Relaxed structures from a DFT study of a vacancy of Al in AlN (P63mc)

They can include metastable forms and reference structures, such as a clean host or a free molecule. Learned potentials proposed many of the starting structures, and made any amorphous part.

A periodic cell (Al149N150, charge -1, net moment 2 μB), relaxed in r2SCAN:
299
Lattice="15.5355 0 0 -7.7677 13.4541 0 0 0 14.9367" pbc="T T T"
Al -0.005 1.792 0.002
Al 3.099 1.802 0.003
Al 9.324 1.796 0.002
Al 12.427 1.791 0.002
Al -1.55 4.477 0.001
Al 1.556 4.475 0.003
Al 4.659 4.485 -0.001
Al 7.768 4.485 0
Al 10.876 4.479 0.002
Al -3.082 7.141 0.019
Al 6.214 7.177 0
Al 9.329 7.181 -0.001
Al -4.679 9.907 0.019
Al 4.663 9.869 0.002
Al 7.763 9.872 0.002
Al -6.22 12.566 0.001
Al 3.1 12.554 0
Al 6.21 12.559 0.002
N -0.004 1.792 1.904
N 3.098 1.8 1.906
N 6.213 1.797 1.901
N 9.326 1.8 1.905
N 12.428 1.793 1.903
N -1.555 4.478 1.904
N 1.553 4.476 1.906
N 4.66 4.485 1.902
N 7.769 4.487 1.902
N 10.875 4.482 1.903
N -3.107 7.161 1.908
N 0.004 7.151 1.908
N 3.108 7.174 1.901
N 6.216 7.177 1.902
N 9.323 7.177 1.902
N -4.674 9.875 1.908
N 1.569 9.872 1.906
N 4.668 9.869 1.905
N 7.765 9.869 1.903
N -6.221 12.561 1.904
N -3.127 12.574 1.908
N 0.012 12.57 1.906
N 3.11 12.56 1.903
N 6.213 12.559 1.903
N -1.56 9.864 2.116
Al 0.026 8.952 2.447
Al -1.557 11.693 2.447
Al 1.55 0.899 2.492
Al 4.655 0.905 2.487
Al 7.77 0.901 2.483
Al 10.874 0.896 2.49
Al 13.98 0.897 2.492
Al 0 3.585 2.492
Al 3.107 3.588 2.493
Al 6.214 3.588 2.487
Al 9.321 3.588 2.491
Al 12.428 3.585 2.492
Al -1.547 6.274 2.495
Al 1.557 6.271 2.487
Al 4.66 6.28 2.487
Al 7.768 6.279 2.489
Al 10.872 6.273 2.492
Al -3.136 8.954 2.48
Al 3.111 8.971 2.483
Al 6.213 8.97 2.491
Al 9.314 8.971 2.492
Al -4.662 11.669 2.495
Al 1.552 11.66 2.485
Al 4.659 11.661 2.49
Al 7.765 11.663 2.492
N 1.551 0.898 4.393
N 4.658 0.904 4.39
N 7.768 0.903 4.388
N 10.874 0.898 4.392
N 13.98 0.897 4.393
N -0.001 3.586 4.393
N 3.108 3.589 4.394
N 6.214 3.591 4.39
N 9.32 3.589 4.392
N 12.426 3.586 4.392
N -1.556 6.274 4.394
N 1.557 6.274 4.39
N 4.662 6.278 4.39
N 7.767 6.279 4.39
N 10.871 6.276 4.392
N -3.122 8.962 4.391
N 0.009 8.962 4.378
N 3.112 8.968 4.388
N 6.214 8.969 4.392
N 9.316 8.969 4.392
N -4.666 11.662 4.394
N -1.556 11.673 4.378
N 1.555 11.662 4.389
N 4.661 11.661 4.392
N 7.765 11.661 4.392
Al -1.552 9.868 4.942
Al -0.002 1.794 4.982
Al 3.106 1.795 4.98
Al 6.214 1.795 4.976
Al 9.32 1.794 4.979
Al 12.426 1.793 4.981
Al -1.555 4.483 4.981
Al 1.554 4.484 4.98
Al 4.661 4.486 4.98
Al 7.766 4.485 4.98
Al 10.873 4.483 4.981
Al -3.108 7.172 4.979
Al 0.002 7.175 4.97
Al 3.107 7.176 4.976
Al 6.213 7.175 4.98
Al 9.32 7.176 4.98
Al -4.665 9.868 4.979
Al 1.554 9.866 4.967
Al 4.659 9.866 4.979
Al 7.765 9.867 4.981
Al -6.217 12.559 4.981
Al -3.107 12.561 4.97
Al -0.001 12.559 4.967
Al 3.105 12.557 4.978
Al 6.212 12.557 4.981
N -0.002 1.793 6.881
N 3.105 1.795 6.88
N 6.213 1.796 6.877
N 9.32 1.795 6.879
N 12.427 1.794 6.881
N -1.555 4.482 6.879
N 1.552 4.484 6.88
N 4.66 4.485 6.881
N 7.766 4.485 6.881
N 10.873 4.484 6.881
N -3.109 7.174 6.878
N 0 7.174 6.871
N 3.107 7.175 6.877
N 6.213 7.175 6.881
N 9.319 7.175 6.879
N -4.664 9.867 6.878
N -1.555 9.867 6.854
N 1.554 9.866 6.869
N 4.66 9.866 6.879
N 7.766 9.867 6.881
N -6.218 12.558 6.879
N -3.109 12.559 6.871
N -0.001 12.559 6.869
N 3.107 12.558 6.878
N 6.212 12.557 6.881
Al 1.553 0.897 7.47
Al 4.661 0.896 7.467
Al 7.765 0.895 7.467
Al 10.872 0.896 7.47
Al 13.98 0.897 7.471
Al -0.001 3.588 7.47
Al 3.106 3.588 7.471
Al 6.213 3.587 7.471
Al 9.32 3.587 7.471
Al 12.427 3.587 7.471
Al -1.552 6.279 7.464
Al 1.552 6.28 7.467
Al 4.658 6.279 7.471
Al 7.766 6.279 7.472
Al 10.874 6.279 7.469
Al -3.103 8.973 7.46
Al -0.003 8.972 7.456
Al 3.103 8.97 7.467
Al 6.212 8.97 7.471
Al 9.32 8.97 7.469
Al -4.661 11.663 7.464
Al -1.554 11.657 7.456
Al 1.55 11.659 7.463
Al 4.657 11.66 7.47
Al 7.766 11.661 7.471
N 1.552 0.897 9.368
N 4.66 0.897 9.364
N 7.765 0.896 9.365
N 10.872 0.896 9.369
N 13.98 0.897 9.37
N -0.001 3.587 9.368
N 3.106 3.588 9.369
N 6.213 3.587 9.371
N 9.32 3.587 9.37
N 12.427 3.587 9.369
N -1.554 6.276 9.359
N 1.553 6.279 9.364
N 4.659 6.279 9.371
N 7.767 6.279 9.372
N 10.873 6.278 9.367
N -3.105 8.971 9.36
N -0.002 8.97 9.352
N 3.105 8.969 9.365
N 6.212 8.97 9.37
N 9.319 8.969 9.367
N -4.663 11.662 9.359
N -1.555 11.659 9.353
N 1.551 11.66 9.359
N 4.658 11.66 9.369
N 7.766 11.661 9.369
Al -0.001 1.794 9.96
Al 3.108 1.793 9.961
Al 6.213 1.79 9.964
Al 9.317 1.79 9.962
Al 12.425 1.793 9.96
Al -1.554 4.487 9.959
Al 1.552 4.488 9.961
Al 4.659 4.485 9.962
Al 7.766 4.484 9.962
Al 10.874 4.485 9.96
Al -3.104 7.177 9.951
Al -0.002 7.181 9.959
Al 3.102 7.178 9.964
Al 6.212 7.176 9.962
Al 9.322 7.177 9.961
Al -4.659 9.87 9.951
Al -1.547 9.871 9.964
Al 1.546 9.866 9.961
Al 4.654 9.865 9.962
Al 7.767 9.867 9.96
Al -6.213 12.557 9.959
Al -3.104 12.554 9.959
Al -0.005 12.552 9.961
Al 3.1 12.554 9.96
Al 6.211 12.556 9.96
N -3.104 7.172 11.844
N -0.006 7.17 11.845
N -4.663 9.872 11.844
N 1.551 9.869 11.848
N -3.115 12.556 11.845
N 0 12.555 11.848
N -0.003 1.793 11.858
N 3.105 1.794 11.857
N 6.212 1.792 11.862
N 9.319 1.794 11.859
N 12.426 1.793 11.859
N -1.555 4.481 11.857
N 1.552 4.484 11.857
N 4.66 4.485 11.861
N 7.767 4.486 11.861
N 10.874 4.485 11.859
N 3.103 7.177 11.862
N 6.214 7.176 11.861
N 9.323 7.178 11.862
N -1.549 9.87 11.853
N 4.658 9.866 11.858
N 7.767 9.867 11.859
N -6.219 12.559 11.857
N 3.105 12.557 11.858
N 6.211 12.557 11.859
Al 1.553 0.898 12.448
Al 10.87 0.894 12.45
Al 13.979 0.896 12.448
Al 0 3.589 12.448
Al 9.32 3.586 12.449
Al 12.428 3.587 12.449
Al -1.549 6.282 12.447
Al 10.883 6.283 12.449
Al -3.089 8.981 12.423
Al 6.211 8.971 12.449
Al 9.328 8.975 12.449
Al -4.656 11.664 12.447
Al 4.655 11.659 12.45
Al 7.766 11.661 12.449
Al 4.659 0.887 12.458
Al 7.764 0.883 12.46
Al 3.105 3.587 12.45
Al 6.213 3.584 12.452
Al 1.543 6.284 12.458
Al 4.656 6.281 12.452
Al 7.769 6.28 12.451
Al -0.012 8.972 12.507
Al 3.093 8.974 12.46
Al -1.558 11.65 12.507
Al 1.543 11.655 12.453
N 1.545 0.902 14.349
N 10.878 0.898 14.35
N 13.979 0.897 14.349
N -0.001 3.579 14.349
N 3.106 3.588 14.349
N 9.324 3.592 14.349
N 12.429 3.583 14.35
N -1.548 6.258 14.347
N -3.3 8.859 14.285
N 0.141 8.867 14.323
N 6.219 8.971 14.349
N -4.677 11.677 14.347
N 1.558 11.664 14.349
N 4.662 11.664 14.35
N 7.763 11.664 14.35
N -1.573 11.834 14.323
N 4.636 0.927 14.353
N 7.784 0.917 14.354
N 6.215 3.591 14.351
N 1.566 6.243 14.353
N 4.663 6.279 14.351
N 7.772 6.282 14.351
N 10.877 6.269 14.35
N 3.132 8.975 14.354
N 9.313 8.977 14.35
Al 6.212 1.784 14.931
Al 0.008 7.178 14.935
Al 3.097 7.18 14.931
Al 1.529 9.859 14.933
Al -0.019 12.541 14.933
Al -3.102 12.564 14.935

A periodic cell (Al149N150, charge -2, net moment 1 μB), relaxed in r2SCAN:
299
Lattice="15.5355 0 0 -7.7677 13.4541 0 0 0 14.9367" pbc="T T T"
Al 0.003 1.79 0.005
Al 3.105 1.789 0.006
Al 6.209 1.792 0.004
Al 9.319 1.795 0.003
Al 12.429 1.793 0.004
Al -1.556 4.486 0.004
Al 1.552 4.484 0.006
Al 4.66 4.485 0.006
Al 7.766 4.489 0.004
Al 10.872 4.488 0.002
Al -0.004 7.177 0.005
Al 3.107 7.176 0.006
Al 6.217 7.179 0.006
Al 1.551 9.866 0.004
Al 4.665 9.865 0.005
Al -0.005 12.557 0.002
Al 3.107 12.556 0.004
Al 6.219 12.554 0.002
N -0.001 1.795 1.901
N 3.105 1.792 1.904
N 6.213 1.795 1.9
N 9.321 1.794 1.901
N 12.427 1.794 1.902
N -1.556 4.486 1.903
N 1.551 4.486 1.904
N 4.658 4.486 1.904
N 7.766 4.485 1.9
N 10.874 4.481 1.9
N -3.114 7.173 1.876
N -0.006 7.178 1.905
N 3.104 7.176 1.905
N 6.215 7.177 1.904
N 9.324 7.166 1.869
N -4.671 9.872 1.873
N -1.556 9.873 1.876
N 1.55 9.867 1.903
N 4.659 9.866 1.901
N 7.762 9.874 1.871
N -6.224 12.558 1.871
N -3.098 12.558 1.87
N 0.002 12.559 1.9
N 3.106 12.557 1.902
N 6.211 12.559 1.899
Al 1.555 0.877 2.503
Al 4.657 0.88 2.502
Al 7.763 0.897 2.492
Al 10.874 0.897 2.492
Al 13.984 0.893 2.493
Al -0.003 3.586 2.494
Al 3.106 3.582 2.497
Al 6.214 3.587 2.495
Al 9.318 3.591 2.492
Al 12.425 3.589 2.493
Al -1.569 6.287 2.492
Al 1.548 6.281 2.496
Al 4.664 6.282 2.497
Al 7.78 6.289 2.502
Al 10.866 6.288 2.486
Al -3.136 8.985 2.456
Al -0.016 8.978 2.492
Al 3.107 8.972 2.494
Al 6.231 8.977 2.503
Al 9.324 8.972 2.538
Al -4.662 11.655 2.538
Al -1.567 11.663 2.486
Al 1.55 11.662 2.493
Al 4.664 11.659 2.493
Al 7.779 11.653 2.489
N -2.911 8.856 4.309
N 9.166 8.862 4.331
N -4.646 11.848 4.331
N 1.531 0.92 4.396
N 4.685 0.929 4.395
N 7.774 0.902 4.392
N 10.874 0.897 4.392
N 13.974 0.898 4.393
N -0.008 3.594 4.393
N 3.103 3.591 4.394
N 6.213 3.588 4.393
N 9.319 3.579 4.392
N 12.424 3.584 4.394
N 7.752 6.24 4.395
N -1.561 6.271 4.393
N 1.546 6.283 4.395
N 4.655 6.28 4.394
N 10.866 6.261 4.385
N 0.002 8.979 4.393
N 3.097 8.972 4.393
N 6.182 8.977 4.396
N -1.543 11.676 4.385
N 1.554 11.665 4.394
N 4.655 11.665 4.393
N 7.76 11.664 4.384
Al -0.005 1.795 4.982
Al 3.106 1.779 4.972
Al 6.217 1.8 4.984
Al 9.322 1.793 4.982
Al 12.427 1.792 4.982
Al -1.56 4.483 4.983
Al 1.55 4.485 4.98
Al 4.66 4.484 4.979
Al 7.763 4.478 4.984
Al 10.867 4.484 4.982
Al -3.14 7.152 5.005
Al -0.015 7.183 4.98
Al 3.105 7.178 4.98
Al 6.226 7.183 4.972
Al 9.311 7.199 4.974
Al -1.551 9.906 5.005
Al 1.551 9.871 4.983
Al 4.657 9.869 4.982
Al 7.808 9.852 4.971
Al -6.183 12.529 4.971
Al -3.133 12.554 4.974
Al -0.004 12.564 4.982
Al 3.108 12.558 4.982
Al 6.225 12.55 4.978
N -0.007 1.799 6.884
N 3.106 1.797 6.88
N 6.22 1.799 6.887
N 9.323 1.792 6.884
N 12.426 1.793 6.883
N -1.555 4.482 6.883
N 1.55 4.486 6.882
N 4.659 4.485 6.882
N 7.765 4.476 6.887
N 10.873 4.481 6.885
N -3.107 7.163 6.891
N -0.003 7.176 6.883
N 3.103 7.177 6.882
N 6.21 7.174 6.88
N 9.315 7.157 6.885
N -1.543 9.871 6.891
N 1.554 9.868 6.883
N 4.652 9.869 6.884
N 7.757 9.868 6.882
N -6.222 12.565 6.882
N -3.094 12.571 6.885
N 0.002 12.56 6.885
N 3.106 12.559 6.883
N 6.211 12.559 6.882
N -4.647 9.858 7.204
Al 9.339 8.976 7.441
Al -4.658 11.64 7.441
Al 1.552 0.889 7.46
Al 4.66 0.894 7.464
Al 7.766 0.897 7.471
Al 10.874 0.897 7.471
Al 13.983 0.894 7.468
Al -0.002 3.587 7.47
Al 3.105 3.585 7.465
Al 6.213 3.588 7.472
Al 9.319 3.588 7.471
Al 12.426 3.588 7.47
Al -1.558 6.278 7.473
Al 1.55 6.28 7.468
Al 4.662 6.281 7.465
Al 7.769 6.279 7.464
Al 10.866 6.286 7.473
Al -3.118 8.975 7.481
Al -0.003 8.972 7.473
Al 3.106 8.971 7.47
Al 6.22 8.973 7.46
Al -1.565 11.664 7.473
Al 1.551 11.661 7.47
Al 4.663 11.66 7.468
Al 7.779 11.653 7.459
N 1.547 0.91 9.366
N 4.665 0.911 9.369
N 7.769 0.899 9.373
N 10.874 0.897 9.373
N 13.979 0.899 9.37
N -0.001 3.589 9.372
N 3.105 3.592 9.369
N 6.211 3.589 9.373
N 9.32 3.585 9.373
N 12.428 3.585 9.372
N -1.546 6.267 9.373
N 1.553 6.278 9.371
N 4.656 6.278 9.369
N 7.757 6.267 9.369
N 10.875 6.273 9.376
N -3.052 8.937 9.404
N 9.272 8.94 9.386
N 0.013 8.968 9.373
N 3.105 8.969 9.372
N 6.199 8.967 9.366
N -4.66 11.716 9.386
N -1.549 11.662 9.376
N 1.555 11.661 9.372
N 4.657 11.661 9.37
N 7.763 11.662 9.368
Al -4.662 9.867 9.8
Al 7.761 9.862 9.949
Al -6.214 12.564 9.95
Al -0.001 1.795 9.956
Al 3.105 1.793 9.952
Al 6.213 1.796 9.958
Al 9.32 1.794 9.961
Al 12.428 1.793 9.96
Al -1.553 4.481 9.961
Al 1.553 4.485 9.958
Al 4.658 4.486 9.958
Al 7.764 4.484 9.958
Al 10.873 4.485 9.958
Al -3.101 7.169 9.965
Al -0.001 7.176 9.959
Al 3.106 7.175 9.958
Al 6.213 7.177 9.952
Al 9.311 7.173 9.954
Al -1.545 9.864 9.965
Al 1.556 9.867 9.961
Al 4.659 9.866 9.956
Al -3.111 12.566 9.954
Al -0.002 12.557 9.958
Al 3.107 12.557 9.96
Al 6.216 12.555 9.953
N -4.662 9.866 11.79
N -0.003 1.797 11.857
N 3.105 1.797 11.854
N 6.215 1.797 11.859
N 9.321 1.793 11.861
N 12.427 1.793 11.86
N -1.554 4.482 11.861
N 1.552 4.485 11.861
N 4.658 4.486 11.86
N 7.765 4.482 11.859
N 10.874 4.477 11.858
N -3.106 7.163 11.864
N 0.001 7.174 11.86
N 3.105 7.175 11.861
N 6.21 7.174 11.854
N 9.318 7.164 11.855
N -1.543 9.871 11.864
N 1.556 9.867 11.861
N 4.656 9.867 11.857
N 7.755 9.87 11.852
N -6.224 12.565 11.852
N -3.099 12.565 11.855
N 0.005 12.561 11.858
N 3.106 12.558 11.86
N 6.208 12.56 11.854
Al 1.553 0.895 12.444
Al 4.658 0.897 12.445
Al 7.766 0.898 12.449
Al 13.982 0.896 12.448
Al 3.106 3.586 12.45
Al 6.213 3.588 12.45
Al 9.319 3.588 12.449
Al 12.427 3.587 12.45
Al -1.555 6.278 12.449
Al 4.661 6.28 12.45
Al 7.766 6.28 12.445
Al 10.871 6.276 12.441
Al -3.123 8.978 12.409
Al -0.001 8.97 12.449
Al 6.215 8.97 12.444
Al 9.331 8.977 12.404
Al -4.663 11.647 12.404
Al -1.554 11.664 12.441
Al 1.553 11.661 12.45
Al 4.661 11.66 12.448
Al 7.766 11.661 12.438
Al 10.874 0.897 12.45
Al -0.001 3.586 12.451
Al 1.552 6.279 12.451
Al 3.107 8.97 12.451
N 1.553 0.901 14.34
N 4.658 0.902 14.341
N 7.767 0.898 14.348
N 10.874 0.897 14.35
N 13.981 0.897 14.347
N 6.212 3.588 14.349
N 9.319 3.587 14.348
N 12.427 3.587 14.349
N -1.551 6.277 14.346
N 7.762 6.277 14.341
N 10.873 6.273 14.335
N -3.112 8.972 14.321
N 0.002 8.968 14.346
N 6.209 8.967 14.34
N 9.32 8.97 14.311
N -4.663 11.66 14.311
N -1.55 11.664 14.335
N 1.553 11.661 14.349
N 4.659 11.66 14.347
N 7.762 11.663 14.33
N -0.001 3.588 14.35
N 3.105 3.588 14.35
N 1.552 6.279 14.352
N 4.659 6.279 14.35
N 3.106 8.97 14.35
Al -3.114 7.181 14.919
Al 9.321 7.184 14.925
Al -4.671 9.872 14.924
Al -1.562 9.869 14.919
Al 7.774 9.866 14.926
Al -6.212 12.551 14.926
Al -3.115 12.552 14.925

A periodic cell (Al149N150, charge -3), relaxed in r2SCAN:
299
Lattice="15.5355 0 0 -7.7677 13.4541 0 0 0 14.9367" pbc="T T T"
Al -0.009 1.789 0
Al 3.106 1.796 0.004
Al 6.222 1.789 0
Al -1.549 4.487 0.005
Al 1.555 4.484 0.004
Al 4.658 4.484 0.004
Al 7.761 4.487 0.005
Al -3.105 7.174 0
Al 0 7.17 0.005
Al 3.106 7.186 0
Al 6.213 7.17 0.005
Al 9.318 7.174 0
Al -4.661 9.87 0
Al -6.21 12.561 0.005
Al -3.113 12.561 0.005
N 0.005 1.797 1.905
N 3.106 1.797 1.906
N 6.208 1.797 1.905
N 9.306 1.807 1.904
N 12.442 1.807 1.904
N -1.546 4.49 1.908
N 1.556 4.483 1.906
N 4.657 4.483 1.906
N 7.759 4.49 1.908
N 10.874 4.487 1.902
N -3.107 7.175 1.904
N -0.002 7.166 1.908
N 3.106 7.169 1.905
N 6.214 7.166 1.908
N 9.32 7.175 1.904
N 1.548 9.847 1.904
N 4.664 9.847 1.904
N -4.661 9.867 1.904
N -1.556 9.865 1.902
N 7.769 9.865 1.902
N -6.206 12.561 1.908
N -3.117 12.561 1.908
N -0.019 12.563 1.904
N 6.232 12.563 1.904
N 3.106 12.557 2.343
Al 1.551 0.898 2.49
Al 4.662 0.898 2.49
Al 7.777 0.891 2.481
Al 10.874 0.894 2.465
Al 13.971 0.891 2.481
Al -0.001 3.586 2.49
Al 3.106 3.588 2.493
Al 6.214 3.586 2.49
Al 9.318 3.582 2.482
Al 12.43 3.582 2.482
Al -1.553 6.278 2.492
Al 1.554 6.28 2.49
Al 4.658 6.28 2.49
Al 7.766 6.278 2.492
Al 10.874 6.275 2.486
Al -3.104 8.971 2.486
Al 0.005 8.97 2.482
Al 3.106 8.981 2.481
Al 6.208 8.97 2.482
Al 9.317 8.971 2.486
Al -4.661 11.662 2.492
Al -1.551 11.665 2.482
Al 1.555 11.662 2.465
Al 4.657 11.662 2.465
Al 7.763 11.665 2.482
N 1.556 0.899 4.394
N 4.656 0.899 4.394
N 7.762 0.9 4.391
N 13.987 0.9 4.391
N 10.874 0.979 4.408
N 0.003 3.59 4.394
N 3.106 3.588 4.395
N 6.21 3.59 4.394
N 9.313 3.606 4.389
N 12.436 3.606 4.389
N -1.556 6.28 4.395
N 1.553 6.275 4.394
N 4.66 6.275 4.394
N 7.769 6.28 4.395
N 10.874 6.283 4.39
N -3.111 8.968 4.39
N -0.012 8.954 4.389
N 3.106 8.963 4.391
N 6.225 8.954 4.389
N 9.324 8.968 4.39
N 1.482 11.619 4.408
N 4.731 11.619 4.408
N -4.661 11.658 4.395
N -1.574 11.658 4.389
N 7.787 11.658 4.389
Al 3.106 12.557 4.723
Al -0.003 1.792 4.976
Al 3.106 1.794 4.982
Al 6.216 1.792 4.976
Al 9.321 1.805 4.974
Al 12.428 1.805 4.974
Al -1.554 4.487 4.979
Al 1.553 4.485 4.982
Al 4.66 4.485 4.982
Al 7.767 4.487 4.979
Al 10.874 4.484 4.972
Al -3.109 7.176 4.979
Al -0.003 7.174 4.979
Al 3.106 7.179 4.976
Al 6.215 7.174 4.979
Al 9.321 7.176 4.979
Al -4.661 9.866 4.979
Al -1.553 9.867 4.972
Al 1.543 9.861 4.974
Al 4.669 9.861 4.974
Al 7.766 9.867 4.972
Al -6.213 12.556 4.979
Al -3.11 12.556 4.979
Al -0.01 12.552 4.974
Al 6.223 12.552 4.974
N 3.106 12.557 6.782
N 0.006 1.798 6.876
N 3.106 1.795 6.882
N 6.207 1.798 6.876
N 9.309 1.804 6.874
N 12.439 1.804 6.874
N -1.552 4.488 6.88
N 1.554 4.484 6.882
N 4.659 4.484 6.882
N 7.765 4.488 6.88
N 10.874 4.488 6.875
N -3.109 7.176 6.882
N -0.002 7.172 6.88
N 3.106 7.168 6.876
N 6.215 7.172 6.88
N 9.321 7.176 6.882
N -4.661 9.866 6.882
N -1.557 9.865 6.875
N 1.55 9.852 6.874
N 4.663 9.852 6.874
N 7.77 9.865 6.875
N -6.211 12.558 6.88
N -3.112 12.558 6.88
N -0.015 12.562 6.874
N 6.227 12.562 6.874
Al 10.874 0.874 7.413
Al 1.573 11.672 7.413
Al 4.64 11.672 7.413
Al 1.551 0.897 7.47
Al 4.661 0.897 7.47
Al 7.767 0.897 7.46
Al 13.981 0.897 7.46
Al -0.002 3.587 7.47
Al 3.106 3.588 7.473
Al 6.215 3.587 7.47
Al 9.322 3.585 7.467
Al 12.427 3.585 7.467
Al -1.554 6.278 7.473
Al 1.553 6.28 7.47
Al 4.66 6.28 7.47
Al 7.766 6.278 7.473
Al 10.874 6.276 7.472
Al -3.106 8.971 7.472
Al 0.001 8.972 7.467
Al 3.106 8.97 7.46
Al 6.212 8.972 7.467
Al 9.318 8.971 7.472
Al -4.661 11.661 7.473
Al -1.551 11.661 7.467
Al 7.764 11.661 7.467
N 10.874 0.893 9.325
N 1.556 11.662 9.325
N 4.657 11.662 9.325
N 1.554 0.897 9.368
N 4.659 0.897 9.368
N 7.762 0.9 9.351
N 13.986 0.9 9.351
N 0 3.588 9.368
N 3.106 3.588 9.371
N 6.213 3.588 9.368
N 9.322 3.592 9.362
N 12.427 3.592 9.362
N -1.554 6.279 9.371
N 1.553 6.278 9.368
N 4.66 6.278 9.368
N 7.767 6.279 9.371
N 10.874 6.279 9.373
N -3.108 8.97 9.373
N -0.005 8.968 9.362
N 3.106 8.964 9.351
N 6.218 8.968 9.362
N 9.32 8.97 9.373
N -4.661 11.66 9.371
N -1.557 11.657 9.362
N 7.77 11.657 9.362
Al 9.328 1.783 9.947
Al 12.42 1.783 9.947
Al 1.558 9.879 9.947
Al 4.655 9.879 9.947
Al 0.013 12.556 9.947
Al 6.2 12.556 9.947
Al -0.008 1.79 9.962
Al 3.106 1.792 9.963
Al 6.22 1.79 9.962
Al -1.559 4.481 9.965
Al 1.551 4.486 9.963
Al 4.662 4.486 9.963
Al 7.772 4.481 9.965
Al 10.874 4.478 9.967
Al -3.107 7.175 9.966
Al 0 7.182 9.965
Al 3.106 7.184 9.962
Al 6.212 7.181 9.965
Al 9.32 7.175 9.966
Al -4.661 9.867 9.966
Al -1.548 9.87 9.967
Al 7.761 9.87 9.967
Al -6.221 12.555 9.965
Al -3.102 12.555 9.965
Al 3.106 12.557 9.956
N 9.311 1.793 11.827
N 12.437 1.793 11.827
N 1.558 9.859 11.827
N 4.655 9.859 11.827
N -0.005 12.566 11.827
N 3.106 12.557 11.834
N 6.218 12.566 11.827
N 0.003 1.796 11.856
N 3.106 1.794 11.86
N 6.209 1.796 11.856
N -1.554 4.485 11.859
N 1.553 4.485 11.86
N 4.66 4.485 11.86
N 7.767 4.485 11.859
N 10.874 4.481 11.863
N -3.108 7.176 11.863
N -0.001 7.176 11.859
N 3.106 7.171 11.856
N 6.214 7.176 11.859
N 9.321 7.176 11.863
N -4.661 9.866 11.863
N -1.551 9.868 11.863
N 7.764 9.868 11.863
N -6.215 12.557 11.859
N -3.108 12.557 11.859
Al 7.781 0.889 12.447
Al 13.967 0.889 12.447
Al 3.106 8.985 12.447
Al 1.548 0.895 12.452
Al 4.664 0.895 12.452
Al 10.874 0.88 12.51
Al -0.004 3.585 12.452
Al 3.106 3.588 12.451
Al 6.217 3.585 12.452
Al 9.324 3.564 12.464
Al 12.425 3.564 12.464
Al -1.551 6.277 12.455
Al 1.554 6.283 12.452
Al 4.659 6.283 12.452
Al 7.764 6.277 12.455
Al 10.874 6.271 12.458
Al -3.101 8.973 12.458
Al 0.019 8.984 12.464
Al 6.194 8.984 12.464
Al 9.314 8.973 12.458
Al -4.661 11.664 12.455
Al -1.532 11.67 12.464
Al 1.568 11.669 12.51
Al 4.645 11.669 12.51
Al 7.745 11.67 12.464
N 7.753 0.905 14.342
N 13.996 0.905 14.342
N 10.874 1.108 14.292
N 3.106 8.953 14.342
N 1.37 11.555 14.292
N 4.843 11.555 14.292
N 1.559 0.904 14.352
N 4.653 0.904 14.352
N 0.008 3.59 14.352
N 3.106 3.588 14.35
N 6.204 3.59 14.352
N 9.292 3.619 14.355
N 12.457 3.619 14.355
N -1.552 6.277 14.352
N 1.555 6.27 14.352
N 4.657 6.27 14.352
N 7.764 6.277 14.352
N 10.874 6.279 14.354
N -0.013 8.929 14.355
N 6.226 8.929 14.355
N -3.108 8.969 14.354
N 9.321 8.969 14.354
N -4.661 11.663 14.352
N -1.596 11.67 14.355
N 7.809 11.67 14.355
Al 9.348 1.774 14.926
Al 12.401 1.774 14.926
Al 10.874 4.464 14.929
Al -1.536 9.877 14.929
Al 1.557 9.9 14.926
Al 4.656 9.9 14.926
Al 7.749 9.877 14.929
Al 0.03 12.544 14.926
Al 6.183 12.544 14.926
